Relaxed structures from a DFT study of HfCl4 adsorbed on bare CoSi2(111), ending in a Si-Co-Si trilayer

They can include metastable forms and reference structures, such as a clean host or a free molecule. Learned potentials proposed many of the starting structures, and made any amorphous part.

A slab (Cl4Co27HfSi54), relaxed in r2SCAN+rVV10 with the first 27 atoms held:
86
Lattice="11.2586 0 0 -5.6293 9.7502 0 0 0 29" pbc="T T F"
Si 0 0 5
Si 3.753 0 5
Si 7.506 0 5
Si -1.876 3.25 5
Si 1.876 3.25 5
Si 5.629 3.25 5
Si -3.753 6.5 5
Si 0 6.5 5
Si 3.753 6.5 5
Co 0 2.167 5.766
Co 3.753 2.167 5.766
Co 7.506 2.167 5.766
Co -1.876 5.417 5.766
Co 1.876 5.417 5.766
Co 5.629 5.417 5.766
Co -3.753 8.667 5.766
Co 0 8.667 5.766
Co 3.753 8.667 5.766
Si 1.876 1.083 6.532
Si 5.629 1.083 6.532
Si 9.382 1.083 6.532
Si 0 4.333 6.532
Si 3.753 4.333 6.532
Si 7.506 4.333 6.532
Si -1.876 7.583 6.532
Si 1.876 7.583 6.532
Si 5.629 7.583 6.532
Si 3.775 2.129 8.046
Si 7.509 2.16 8.035
Si -1.881 5.424 8.024
Si 5.666 5.426 8.039
Si -3.75 8.654 8.025
Si -0.01 8.653 8.021
Si 3.752 8.677 8.036
Si -0.031 2.151 8.052
Si 1.853 5.447 8.052
Co 1.869 1.068 8.84
Co 3.766 4.331 8.781
Co -1.878 7.58 8.828
Co 5.638 7.59 8.833
Co 5.659 1.045 8.873
Co 9.359 1.081 8.919
Co -0.03 4.327 8.863
Co 7.538 4.325 8.854
Co 1.87 7.619 8.88
Si 1.88 3.251 9.473
Si 5.64 3.245 9.556
Si -3.746 6.5 9.628
Si -0.007 6.506 9.628
Si 3.761 6.495 9.564
Si -5.625 9.741 9.642
Si -1.879 9.732 9.626
Si -1.874 3.245 9.697
Si 1.877 9.746 9.72
Si 1.876 1.02 11.134
Si 3.772 4.327 11.058
Si 7.522 4.356 11.127
Si -1.9 7.575 11.094
Si 5.669 7.583 11.105
Si 5.612 1.017 11.154
Si 9.351 1.058 11.181
Si -0.027 4.333 11.159
Si 1.873 7.621 11.174
Co 1.906 3.242 11.726
Co 5.602 3.238 11.829
Co 3.758 6.452 11.838
Co 0.019 6.496 11.926
Co 7.493 6.488 11.95
Co -1.889 9.727 11.941
Co 11.235 0.013 11.985
Co -1.858 3.226 12.084
Co 7.537 0.044 12.283
Si 3.749 2.163 12.488
Si 7.391 2.249 12.451
Si 1.898 5.385 12.462
Si 5.616 5.393 12.537
Si 3.847 8.493 12.526
Si 0.149 2.196 12.551
Si -1.861 5.525 12.558
Si -3.752 8.646 12.619
Si -0.107 8.596 12.579
Hf 9.622 0.729 14.246
Cl 8.433 3.002 14.408
Cl 1.623 9.685 14.595
Cl 0.333 2.291 14.805
Cl 4.662 9.216 16.075

A slab (Cl4Co27HfSi54), relaxed in r2SCAN+rVV10 with the first 27 atoms held:
86
Lattice="11.2586 0 0 -5.6293 9.7502 0 0 0 29" pbc="T T F"
Si 0 0 5
Si 3.753 0 5
Si 7.506 0 5
Si -1.876 3.25 5
Si 1.876 3.25 5
Si 5.629 3.25 5
Si -3.753 6.5 5
Si 0 6.5 5
Si 3.753 6.5 5
Co 0 2.167 5.766
Co 3.753 2.167 5.766
Co 7.506 2.167 5.766
Co -1.876 5.417 5.766
Co 1.876 5.417 5.766
Co 5.629 5.417 5.766
Co -3.753 8.667 5.766
Co 0 8.667 5.766
Co 3.753 8.667 5.766
Si 1.876 1.083 6.532
Si 5.629 1.083 6.532
Si 9.382 1.083 6.532
Si 0 4.333 6.532
Si 3.753 4.333 6.532
Si 7.506 4.333 6.532
Si -1.876 7.583 6.532
Si 1.876 7.583 6.532
Si 5.629 7.583 6.532
Si 3.77 2.16 8.044
Si 7.512 2.169 8.029
Si -1.872 5.418 8.035
Si 1.878 5.437 8.044
Si 5.631 5.416 8.033
Si -3.738 8.653 8.045
Si 0.008 8.664 8.032
Si 3.742 8.655 8.039
Si -0.015 2.174 8.051
Co 1.876 1.081 8.823
Co 5.658 1.07 8.848
Co 3.756 4.333 8.827
Co 7.506 4.336 8.824
Co 5.633 7.579 8.835
Co 9.365 1.068 8.851
Co 0.004 4.355 8.855
Co -1.848 7.571 8.864
Co 1.861 7.595 8.894
Si 3.76 0.001 9.589
Si 5.634 3.25 9.611
Si 9.381 3.248 9.602
Si 1.881 3.251 9.615
Si -3.746 6.499 9.625
Si 3.754 6.499 9.621
Si 5.628 9.747 9.619
Si 0.01 6.496 9.716
Si 1.879 9.745 9.709
Si 1.882 1.077 11.115
Si 5.66 1.119 11.128
Si 9.365 1.057 11.143
Si 0.011 4.346 11.149
Si 3.772 4.324 11.112
Si 7.5 4.337 11.101
Si 5.648 7.569 11.124
Si -1.861 7.576 11.151
Si 1.863 7.604 11.194
Co 3.773 0.009 11.868
Co 1.878 3.236 11.911
Co 9.39 3.229 11.876
Co 5.643 3.262 11.909
Co -3.739 6.506 11.927
Co 3.755 6.508 11.905
Co 5.631 9.744 11.91
Co -0.001 6.473 12.089
Co 7.504 0.005 12.166
Si 0.008 2.15 12.549
Si -1.955 5.335 12.543
Si 3.76 2.176 12.561
Si 7.507 2.219 12.591
Si 1.962 5.354 12.55
Si 5.628 5.422 12.598
Si -3.752 8.682 12.562
Si 3.802 8.653 12.598
Si -0.037 8.754 12.611
Cl -0.149 7.326 14.287
Hf 7.655 0.056 14.829
Cl 9.123 1.687 15.568
Cl 5.63 0.708 15.755
Cl 2.88 7.908 15.867

A slab (Cl4Co27HfSi54), relaxed in r2SCAN+rVV10 with the first 27 atoms held:
86
Lattice="11.2586 0 0 -5.6293 9.7502 0 0 0 29" pbc="T T F"
Si 0 0 5
Si 3.753 0 5
Si 7.506 0 5
Si -1.876 3.25 5
Si 1.876 3.25 5
Si 5.629 3.25 5
Si -3.753 6.5 5
Si 0 6.5 5
Si 3.753 6.5 5
Co 0 2.167 5.766
Co 3.753 2.167 5.766
Co 7.506 2.167 5.766
Co -1.876 5.417 5.766
Co 1.876 5.417 5.766
Co 5.629 5.417 5.766
Co -3.753 8.667 5.766
Co 0 8.667 5.766
Co 3.753 8.667 5.766
Si 1.876 1.083 6.532
Si 5.629 1.083 6.532
Si 9.382 1.083 6.532
Si 0 4.333 6.532
Si 3.753 4.333 6.532
Si 7.506 4.333 6.532
Si -1.876 7.583 6.532
Si 1.876 7.583 6.532
Si 5.629 7.583 6.532
Si 0.02 2.196 8.036
Si 3.754 2.199 8.04
Si 7.489 2.195 8.036
Si -1.875 5.397 8.023
Si 1.882 5.405 8.034
Si 5.627 5.406 8.034
Si -3.746 8.639 8.048
Si -0.002 8.638 8.048
Si 3.756 8.632 8.046
Co 1.896 1.083 8.823
Co 5.615 1.083 8.823
Co 9.386 1.087 8.793
Co 0.009 4.344 8.846
Co 7.502 4.343 8.845
Co -1.873 7.551 8.832
Co 3.756 4.351 8.87
Co 1.888 7.56 8.909
Co 5.627 7.56 8.909
Si 0.01 0.016 9.466
Si 7.502 0.017 9.465
Si -1.873 3.26 9.601
Si 1.883 3.256 9.64
Si 5.63 3.256 9.641
Si -1.874 9.732 9.585
Si -3.743 6.485 9.673
Si -0.001 6.485 9.672
Si 3.757 6.471 9.716
Si 1.906 1.08 11.118
Si 5.608 1.081 11.118
Si 9.386 1.122 11.067
Si -0.003 4.329 11.128
Si 7.517 4.329 11.128
Si -1.872 7.536 11.069
Si 3.758 4.32 11.17
Si 1.872 7.49 11.21
Si 5.644 7.49 11.21
Co 1.896 9.728 11.718
Co 5.615 9.728 11.719
Co 1.877 3.217 11.946
Co 5.635 3.216 11.946
Co 9.385 3.207 11.898
Co -1.874 9.688 11.881
Co -3.69 6.514 12.043
Co -0.055 6.514 12.042
Co 3.756 6.43 12.104
Si 3.755 8.732 12.418
Si -0.006 2.132 12.505
Si 7.516 2.132 12.505
Si -3.818 8.729 12.531
Si 0.069 8.729 12.529
Si 3.754 2.121 12.58
Si -1.874 5.261 12.631
Si 1.778 5.333 12.618
Si 5.732 5.333 12.617
Hf -1.872 7.492 14.121
Cl 3.753 7.568 14.236
Cl -3.838 8.87 14.869
Cl 0.087 8.881 14.867
Cl -1.862 6.208 16.066

A slab (Cl4Co27HfSi54), relaxed in r2SCAN+rVV10 with the first 27 atoms held:
86
Lattice="11.2586 0 0 -5.6293 9.7502 0 0 0 29" pbc="T T F"
Si 0 0 5
Si 3.753 0 5
Si 7.506 0 5
Si -1.876 3.25 5
Si 1.876 3.25 5
Si 5.629 3.25 5
Si -3.753 6.5 5
Si 0 6.5 5
Si 3.753 6.5 5
Co 0 2.167 5.766
Co 3.753 2.167 5.766
Co 7.506 2.167 5.766
Co -1.876 5.417 5.766
Co 1.876 5.417 5.766
Co 5.629 5.417 5.766
Co -3.753 8.667 5.766
Co 0 8.667 5.766
Co 3.753 8.667 5.766
Si 1.876 1.083 6.532
Si 5.629 1.083 6.532
Si 9.382 1.083 6.532
Si 0 4.333 6.532
Si 3.753 4.333 6.532
Si 7.506 4.333 6.532
Si -1.876 7.583 6.532
Si 1.876 7.583 6.532
Si 5.629 7.583 6.532
Si 0.004 2.193 8.035
Si 3.744 2.176 8.032
Si 7.518 2.175 8.037
Si -1.856 5.407 8.042
Si 1.879 5.413 8.027
Si 5.617 5.408 8.04
Si 0.004 8.658 8.041
Si 3.748 8.651 8.045
Si -3.746 8.668 8.051
Co 1.869 1.105 8.844
Co 5.632 1.086 8.825
Co 9.396 1.085 8.822
Co 7.51 4.337 8.827
Co 5.63 7.574 8.838
Co 0.025 4.347 8.883
Co 3.738 4.326 8.855
Co -1.855 7.568 8.862
Co 1.862 7.565 8.868
Si 3.75 0.002 9.563
Si 7.514 0 9.568
Si -1.869 3.255 9.617
Si 5.632 3.267 9.609
Si -3.75 6.498 9.63
Si 3.756 6.494 9.637
Si -5.624 9.746 9.616
Si 1.88 3.253 9.69
Si 0.004 6.489 9.712
Si 1.871 1.11 11.134
Si 5.649 1.144 11.102
Si 9.39 1.079 11.108
Si 3.747 4.319 11.143
Si 7.507 4.332 11.111
Si 5.633 7.575 11.131
Si 0.023 4.333 11.181
Si -1.856 7.576 11.153
Si 1.869 7.583 11.157
Co 3.763 0.022 11.83
Co 7.504 0.014 11.848
Co 0.006 0.004 11.905
Co -1.863 3.236 11.901
Co 5.632 3.274 11.908
Co -3.738 6.508 11.934
Co 3.745 6.503 11.935
Co 1.876 3.234 12.144
Co 0.004 6.471 12.095
Si -3.75 8.677 12.527
Si -0.003 8.778 12.51
Si -0.041 2.131 12.611
Si 3.802 2.148 12.58
Si 7.509 2.179 12.56
Si -1.953 5.35 12.564
Si 1.951 5.392 12.595
Si 5.642 5.437 12.589
Si 3.761 8.684 12.551
Cl -0.019 7.508 14.243
Hf 1.927 3.159 14.801
Cl 1.83 1.014 15.673
Cl 3.811 4.148 15.715
Cl 0.12 4.332 15.663

A slab (Cl4Co27HfSi54), relaxed in rev-vdW-DF2 with the first 27 atoms held:
86
Lattice="11.3464 0 0 -5.6732 9.8263 0 0 0 29.2262" pbc="T T F"
Si 0 0 5.039
Si 3.782 0 5.039
Si 7.564 0 5.039
Si -1.891 3.275 5.039
Si 1.891 3.275 5.039
Si 5.673 3.275 5.039
Si -3.782 6.551 5.039
Si 0 6.551 5.039
Si 3.782 6.551 5.039
Co 0 2.184 5.811
Co 3.782 2.184 5.811
Co 7.565 2.184 5.811
Co -1.891 5.459 5.811
Co 1.891 5.459 5.811
Co 5.673 5.459 5.811
Co -3.782 8.735 5.811
Co 0 8.735 5.811
Co 3.782 8.735 5.811
Si 1.891 1.091 6.583
Si 5.673 1.091 6.583
Si 9.455 1.091 6.583
Si 0 4.367 6.583
Si 3.782 4.367 6.583
Si 7.564 4.367 6.583
Si -1.891 7.642 6.583
Si 1.891 7.642 6.583
Si 5.673 7.642 6.583
Si -0.003 2.144 8.107
Si 3.787 2.18 8.107
Si 7.561 2.17 8.103
Si -1.888 5.456 8.105
Si 1.923 5.48 8.107
Si 5.667 5.466 8.099
Si -3.792 8.735 8.099
Si 0.009 8.743 8.103
Si 3.798 8.725 8.093
Co 1.888 1.08 8.912
Co 5.685 1.085 8.919
Co 9.441 1.061 8.94
Co 0.029 4.349 8.893
Co 3.79 4.374 8.912
Co 7.563 4.364 8.91
Co -1.89 7.644 8.91
Co 5.678 7.639 8.92
Co 1.91 7.669 8.939
Si -1.885 3.264 9.582
Si 0.012 6.55 9.581
Si 3.787 -0.001 9.694
Si 1.919 3.258 9.707
Si 5.676 3.271 9.695
Si 3.795 6.551 9.74
Si 7.56 6.553 9.708
Si 5.678 9.814 9.74
Si 7.555 0.004 9.788
Si 1.903 1.063 11.222
Si 5.665 1.095 11.22
Si 0.062 4.329 11.207
Si 3.813 4.369 11.222
Si 7.559 4.383 11.224
Si -1.908 7.637 11.224
Si 5.692 7.631 11.229
Si 9.433 1.037 11.265
Si 1.927 7.687 11.264
Co -1.859 3.261 11.844
Co 0.027 6.527 11.842
Co 1.927 3.253 12.027
Co 5.701 3.269 12.006
Co -3.779 6.548 12.037
Co -1.873 9.804 12.004
Co 3.794 6.569 12.06
Co 5.662 9.805 12.06
Co 7.524 0.02 12.255
Si 0.034 2.164 12.645
Si -1.871 5.446 12.553
Si 1.925 5.437 12.644
Si 3.807 2.168 12.705
Si 7.604 2.236 12.683
Si 5.67 5.45 12.747
Si -3.777 8.74 12.747
Si -0.028 8.671 12.68
Si 3.786 8.73 12.789
Hf 7.233 0.184 14.863
Cl 8.366 2.45 14.918
Cl 0.156 7.898 14.911
Cl 5.366 1.262 15.811
Cl 3.225 9.038 16.186

A slab (Cl4Co27HfSi54), relaxed in vdW-DF2 with the first 27 atoms held:
86
Lattice="11.6053 0 0 -5.8027 10.0505 0 0 0 29.8932" pbc="T T F"
Si 0 0 5.154
Si 3.869 0 5.154
Si 7.737 0 5.154
Si -1.934 3.35 5.154
Si 1.934 3.35 5.154
Si 5.802 3.35 5.154
Si -3.869 6.7 5.154
Si 0 6.7 5.154
Si 3.869 6.7 5.154
Co 0 2.234 5.944
Co 3.869 2.234 5.944
Co 7.737 2.234 5.944
Co -1.934 5.584 5.944
Co 1.934 5.584 5.944
Co 5.802 5.584 5.944
Co -3.869 8.934 5.944
Co 0 8.934 5.944
Co 3.869 8.934 5.944
Si 1.934 1.116 6.733
Si 5.802 1.116 6.733
Si 9.671 1.116 6.733
Si 0 4.466 6.733
Si 3.869 4.466 6.733
Si 7.737 4.466 6.733
Si -1.934 7.817 6.733
Si 1.934 7.817 6.733
Si 5.802 7.817 6.733
Si -0.035 2.21 8.284
Si 3.895 2.237 8.293
Si 7.752 2.246 8.271
Si -1.924 5.566 8.284
Si 1.954 5.597 8.293
Si 5.816 5.585 8.278
Si -3.875 8.943 8.284
Si 0.021 8.94 8.291
Si 3.891 8.934 8.27
Co 1.924 1.134 9.099
Co 9.641 1.094 9.141
Co 0.013 4.443 9.101
Co 3.885 4.47 9.123
Co 7.749 4.469 9.117
Co -1.929 7.814 9.112
Co 5.816 7.816 9.117
Co 5.841 1.114 9.163
Co 1.956 7.842 9.16
Si 3.86 0.003 9.811
Si 0.004 6.686 9.825
Si 0 0.004 9.939
Si -1.925 3.339 9.944
Si 1.95 3.354 9.94
Si -3.863 6.696 9.942
Si 5.82 3.362 9.954
Si 3.892 6.7 9.954
Si 1.94 10.046 10.061
Si 1.93 1.132 11.473
Si 9.653 1.095 11.521
Si 0.023 4.44 11.476
Si 3.907 4.477 11.496
Si 7.768 4.494 11.479
Si -1.921 7.809 11.51
Si 5.853 7.808 11.479
Si 5.89 1.137 11.558
Si 2.007 7.86 11.551
Co 3.901 0.027 12.123
Co 0.05 6.702 12.14
Co 0.006 0.005 12.289
Co -1.917 3.338 12.294
Co 1.956 3.352 12.302
Co 5.853 3.371 12.313
Co -3.827 6.711 12.314
Co 3.92 6.717 12.312
Co 1.95 10.048 12.629
Si 0.027 2.244 13.022
Si 3.891 2.263 12.972
Si -1.9 5.566 12.98
Si 1.973 5.581 12.978
Si -0.026 8.914 12.994
Si -3.864 8.959 12.97
Si 7.763 2.271 13.074
Si 5.831 5.595 13.067
Si 3.919 8.925 13.071
Cl -0.528 8.682 15.156
Hf 7.796 0.026 15.411
Cl 9.813 1.144 16.001
Cl 6.324 1.595 16.445
Cl 2.546 7.99 16.429

A slab (Cl4Co27HfSi54), relaxed in rev-vdW-DF2 with the first 27 atoms held:
86
Lattice="11.3464 0 0 -5.6732 9.8263 0 0 0 29.2262" pbc="T T F"
Si 0 0 5.039
Si 3.782 0 5.039
Si 7.564 0 5.039
Si -1.891 3.275 5.039
Si 1.891 3.275 5.039
Si 5.673 3.275 5.039
Si -3.782 6.551 5.039
Si 0 6.551 5.039
Si 3.782 6.551 5.039
Co 0 2.184 5.811
Co 3.782 2.184 5.811
Co 7.565 2.184 5.811
Co -1.891 5.459 5.811
Co 1.891 5.459 5.811
Co 5.673 5.459 5.811
Co -3.782 8.735 5.811
Co 0 8.735 5.811
Co 3.782 8.735 5.811
Si 1.891 1.091 6.583
Si 5.673 1.091 6.583
Si 9.455 1.091 6.583
Si 0 4.367 6.583
Si 3.782 4.367 6.583
Si 7.564 4.367 6.583
Si -1.891 7.642 6.583
Si 1.891 7.642 6.583
Si 5.673 7.642 6.583
Si 0.021 2.213 8.102
Si 3.784 2.22 8.101
Si 7.548 2.213 8.102
Si -1.889 5.443 8.086
Si 1.898 5.448 8.094
Si 5.67 5.449 8.094
Si -3.777 8.712 8.114
Si 0.001 8.712 8.114
Si 3.785 8.703 8.114
Co 1.913 1.097 8.894
Co 5.659 1.097 8.895
Co 9.459 1.097 8.866
Co 0.009 4.381 8.919
Co 3.786 4.386 8.942
Co 7.562 4.381 8.919
Co -1.887 7.613 8.897
Co 1.901 7.616 8.97
Co 5.672 7.616 8.97
Si 0.012 0.01 9.57
Si 7.561 0.01 9.57
Si -1.887 3.289 9.684
Si 1.898 3.286 9.724
Si 5.674 3.286 9.725
Si -1.888 9.812 9.674
Si -3.773 6.542 9.756
Si 0 6.542 9.755
Si 3.786 6.528 9.796
Si 1.919 1.101 11.207
Si 5.656 1.101 11.207
Si 9.46 1.148 11.159
Si 0 4.377 11.221
Si 7.574 4.377 11.222
Si -1.886 7.61 11.154
Si 3.788 4.365 11.26
Si 1.893 7.573 11.288
Si 5.682 7.574 11.288
Co 1.911 9.823 11.846
Co 5.66 9.824 11.846
Co 1.894 3.257 12.047
Co 5.677 3.256 12.048
Co 9.458 3.255 11.999
Co -1.887 9.774 11.992
Co -3.721 6.589 12.143
Co -0.054 6.588 12.143
Co 3.785 6.493 12.191
Si -3.843 8.81 12.65
Si 0.066 8.809 12.649
Si 3.785 8.823 12.558
Si 3.784 2.145 12.718
Si -0.007 2.166 12.654
Si 7.575 2.166 12.655
Si -1.889 5.332 12.743
Si 1.791 5.392 12.741
Si 5.778 5.394 12.742
Hf -1.889 7.567 14.29
Cl 3.79 7.585 14.36
Cl -3.812 8.917 15.102
Cl 0.045 8.903 15.101
Cl -1.894 6.09 16.102

A slab (Cl4Co27HfSi54), relaxed in vdW-DF2 with the first 27 atoms held:
86
Lattice="11.6053 0 0 -5.8027 10.0505 0 0 0 29.8932" pbc="T T F"
Si 0 0 5.154
Si 3.869 0 5.154
Si 7.737 0 5.154
Si -1.934 3.35 5.154
Si 1.934 3.35 5.154
Si 5.802 3.35 5.154
Si -3.869 6.7 5.154
Si 0 6.7 5.154
Si 3.869 6.7 5.154
Co 0 2.234 5.944
Co 3.869 2.234 5.944
Co 7.737 2.234 5.944
Co -1.934 5.584 5.944
Co 1.934 5.584 5.944
Co 5.802 5.584 5.944
Co -3.869 8.934 5.944
Co 0 8.934 5.944
Co 3.869 8.934 5.944
Si 1.934 1.116 6.733
Si 5.802 1.116 6.733
Si 9.671 1.116 6.733
Si 0 4.466 6.733
Si 3.869 4.466 6.733
Si 7.737 4.466 6.733
Si -1.934 7.817 6.733
Si 1.934 7.817 6.733
Si 5.802 7.817 6.733
Si 0.039 2.232 8.294
Si 3.872 2.237 8.253
Si 7.707 2.233 8.293
Si -1.928 5.597 8.29
Si 1.939 5.561 8.285
Si 5.808 5.561 8.285
Si -3.849 8.938 8.278
Si -0.01 8.938 8.277
Si 3.873 8.927 8.294
Co 1.983 1.114 9.135
Co 5.764 1.115 9.132
Co 9.676 1.128 9.115
Co 3.875 4.442 9.107
Co 0.007 4.461 9.121
Co 7.744 4.463 9.121
Co 1.928 7.804 9.122
Co 5.821 7.805 9.126
Co -1.928 7.833 9.152
Si 0.016 0.005 9.82
Si 7.73 0.005 9.811
Si 3.874 6.683 9.847
Si 1.94 3.346 9.954
Si 5.811 3.347 9.952
Si -1.927 3.362 9.952
Si -3.847 6.686 9.952
Si -0.008 6.685 9.951
Si -1.927 10.042 10.015
Si 2.015 1.109 11.513
Si 5.749 1.109 11.508
Si 9.687 1.129 11.525
Si 3.883 4.446 11.465
Si 0.015 4.462 11.491
Si 7.751 4.462 11.493
Si -1.921 7.849 11.526
Si 1.945 7.78 11.517
Si 5.823 7.783 11.521
Co -5.758 10.05 12.13
Co 1.914 10.048 12.119
Co 3.882 6.673 12.176
Co -1.921 3.344 12.323
Co 1.96 3.338 12.311
Co 5.803 3.338 12.309
Co -3.845 6.701 12.314
Co 0.003 6.701 12.313
Co 3.881 0.006 12.61
Si 3.876 8.948 12.909
Si 0.01 2.239 12.984
Si 7.745 2.237 12.977
Si -1.925 5.558 13.036
Si 1.932 5.571 13.007
Si 5.821 5.57 13.007
Si -3.891 8.916 13.012
Si 0.041 8.915 13.004
Si 3.879 2.281 13.084
Cl 3.855 8.996 15.042
Hf -1.911 9.998 15.305
Cl 1.991 1.042 16.198
Cl 5.826 1 16.176
Cl -1.927 7.796 16.175
